Relaxed structures: Ag3NbS4

In Ag3NbS4, one Ag atom in 12 was replaced by Zn or Cd. All runs used one cell of 32 atoms, in which the atoms and the lattice relaxed.

Ag3NbS4 (P-43m), relaxed in HSE06 (our DFT code):
{"group": "P-43m", "cell": {"a": 6.122}, "sites": [["Ag", "3c", 0, 0.5, 0.5], ["Nb", "1b", 0.5, 0.5, 0.5], ["S", "4e", 0.2814, 0.2814, 0.7186]]}

Ag3NbS4 (P-43m), relaxed in r2SCAN+D3(BJ)-ATM (our DFT code):
{"group": "P-43m", "cell": {"a": 6.001}, "sites": [["Ag", "3c", 0, 0.5, 0.5], ["Nb", "1b", 0.5, 0.5, 0.5], ["S", "4e", 0.2748, 0.2748, 0.7252]]}

Ag3NbS4 (P-43m), relaxed in WC (SIESTA):
{"group": "P-43m", "cell": {"a": 5.99}, "sites": [["Ag", "3c", 0, 0.5, 0.5], ["Nb", "1b", 0.5, 0.5, 0.5], ["S", "4e", 0.2737, 0.2737, 0.7263]]}

Zn substituting for Ag in Ag3NbS4 (P-43m), 1 in 12, spin-polarized, relaxed in HSE06 (our DFT code):
{"group": "I-42m", "cell": {"a": 12.162, "c": 12.309}, "sites": [["Ag", "2a", 0, 0, 0], ["Ag", "4c", 0, 0.5, 0], ["Ag", "16j", 0.0016, 0.2483, 0.256], ["Nb", "4d", 0, 0.5, 0.25], ["Nb", "4e", 0, 0, 0.2438], ["S", "8i", 0.1025, 0.1025, 0.6292], ["S", "8i", 0.1112, 0.1112, 0.1392], ["S", "16j", 0.1077, 0.3878, 0.8588], ["Zn", "2b", 0, 0, 0.5]]}

Zn substituting for Ag in Ag3NbS4 (P-43m), 1 in 12, spin-polarized, relaxed in PBEsol (our DFT code):
{"group": "I-42m", "cell": {"a": 11.79, "c": 11.971}, "sites": [["Ag", "2a", 0, 0, 0], ["Ag", "4c", 0, 0.5, 0], ["Ag", "16j", 0.0013, 0.2486, 0.2545], ["Nb", "4d", 0, 0.5, 0.25], ["Nb", "4e", 0, 0, 0.2428], ["S", "8i", 0.1067, 0.1067, 0.6271], ["S", "8i", 0.1153, 0.1153, 0.1344], ["S", "16j", 0.1124, 0.384, 0.8629], ["Zn", "2b", 0, 0, 0.5]]}

Zn substituting for Ag in Ag3NbS4 (P-43m), 1 in 12, spin-polarized, relaxed in r2SCAN (our DFT code):
{"group": "I-42m", "cell": {"a": 12.024, "c": 12.173}, "sites": [["Ag", "2a", 0, 0, 0], ["Ag", "4c", 0, 0.5, 0], ["Ag", "16j", 0.0016, 0.2483, 0.2566], ["Nb", "4d", 0, 0.5, 0.25], ["Nb", "4e", 0, 0, 0.2439], ["S", "8i", 0.1045, 0.1045, 0.6266], ["S", "8i", 0.1133, 0.1133, 0.1373], ["S", "16j", 0.1096, 0.3853, 0.8609], ["Zn", "2b", 0, 0, 0.5]]}

Zn substituting for Ag in Ag3NbS4 (P-43m), 1 in 12, spin-polarized, relaxed in r2SCAN+D3(BJ)-ATM (our DFT code):
{"group": "I-42m", "cell": {"a": 11.918, "c": 12.066}, "sites": [["Ag", "2a", 0, 0, 0], ["Ag", "4c", 0, 0.5, 0], ["Ag", "16j", 0.0015, 0.2483, 0.2571], ["Nb", "4d", 0, 0.5, 0.25], ["Nb", "4e", 0, 0, 0.2439], ["S", "8i", 0.1057, 0.1057, 0.6254], ["S", "8i", 0.1144, 0.1144, 0.1364], ["S", "16j", 0.1105, 0.3839, 0.862], ["Zn", "2b", 0, 0, 0.5]]}

Zn substituting for Ag in Ag3NbS4 (P-43m), 1 in 12, spin-polarized, relaxed in WC (SIESTA) (doubtful):
{"group": "I-42m", "cell": {"a": 11.893, "c": 12.105}, "sites": [["Ag", "2a", 0, 0, 0], ["Ag", "4c", 0, 0.5, 0], ["Ag", "16j", 0.0014, 0.2483, 0.2551], ["Nb", "4d", 0, 0.5, 0.25], ["Nb", "4e", 0, 0, 0.2446], ["S", "8i", 0.1067, 0.1067, 0.6266], ["S", "8i", 0.1141, 0.1141, 0.1354], ["S", "16j", 0.1116, 0.3841, 0.8623], ["Zn", "2b", 0, 0, 0.5]]}

Cd substituting for Ag in Ag3NbS4 (P-43m), 1 in 12, spin-polarized, relaxed in HSE06 (our DFT code):
{"group": "I-42m", "cell": {"a": 12.172, "c": 12.6}, "sites": [["Ag", "2a", 0, 0, 0], ["Ag", "4c", 0, 0.5, 0], ["Ag", "16j", 0.0029, 0.2496, 0.2479], ["Cd", "2b", 0, 0, 0.5], ["Nb", "4d", 0, 0.5, 0.25], ["Nb", "4e", 0, 0, 0.2361], ["S", "8i", 0.1049, 0.1049, 0.6446], ["S", "8i", 0.1116, 0.1116, 0.1343], ["S", "16j", 0.1091, 0.3909, 0.3577]]}

Cd substituting for Ag in Ag3NbS4 (P-43m), 1 in 12, spin-polarized, relaxed in PBEsol (our DFT code):
{"group": "I-42m", "cell": {"a": 11.804, "c": 12.229}, "sites": [["Ag", "2a", 0, 0, 0], ["Ag", "4c", 0, 0.5, 0], ["Ag", "16j", 0.0028, 0.2498, 0.2467], ["Cd", "2b", 0, 0, 0.5], ["Nb", "4d", 0, 0.5, 0.25], ["Nb", "4e", 0, 0, 0.2371], ["S", "8i", 0.1102, 0.1102, 0.6423], ["S", "8i", 0.1152, 0.1152, 0.1304], ["S", "16j", 0.1129, 0.3863, 0.362]]}

Cd substituting for Ag in Ag3NbS4 (P-43m), 1 in 12, spin-polarized, relaxed in r2SCAN (our DFT code):
{"group": "I-42m", "cell": {"a": 12.037, "c": 12.467}, "sites": [["Ag", "2a", 0, 0, 0], ["Ag", "4c", 0, 0.5, 0], ["Ag", "16j", 0.0035, 0.2497, 0.2476], ["Cd", "2b", 0, 0, 0.5], ["Nb", "4d", 0, 0.5, 0.25], ["Nb", "4e", 0, 0, 0.2359], ["S", "8i", 0.1074, 0.1074, 0.6433], ["S", "8i", 0.1138, 0.1138, 0.1322], ["S", "16j", 0.1111, 0.3887, 0.8599]]}

Cd substituting for Ag in Ag3NbS4 (P-43m), 1 in 12, spin-polarized, relaxed in r2SCAN+D3(BJ)-ATM (our DFT code):
{"group": "I-42m", "cell": {"a": 11.933, "c": 12.347}, "sites": [["Ag", "2a", 0, 0, 0], ["Ag", "4c", 0, 0.5, 0], ["Ag", "16j", 0.0037, 0.2497, 0.2479], ["Cd", "2b", 0, 0, 0.5], ["Nb", "4d", 0, 0.5, 0.25], ["Nb", "4e", 0, 0, 0.2362], ["S", "8i", 0.1088, 0.1088, 0.6421], ["S", "8i", 0.115, 0.115, 0.1312], ["S", "16j", 0.112, 0.3874, 0.8611]]}

Cd substituting for Ag in Ag3NbS4 (P-43m), 1 in 12, spin-polarized, relaxed in WC (SIESTA):
{"group": "I-42m", "cell": {"a": 11.907, "c": 12.351}, "sites": [["Ag", "2a", 0, 0, 0], ["Ag", "4c", 0, 0.5, 0], ["Ag", "16j", 0.0034, 0.2498, 0.2469], ["Cd", "2b", 0, 0, 0.5], ["Nb", "4d", 0, 0.5, 0.25], ["Nb", "4e", 0, 0, 0.2356], ["S", "8i", 0.1091, 0.1091, 0.6428], ["S", "8i", 0.1155, 0.1155, 0.1303], ["S", "16j", 0.1127, 0.3871, 0.3616]]}
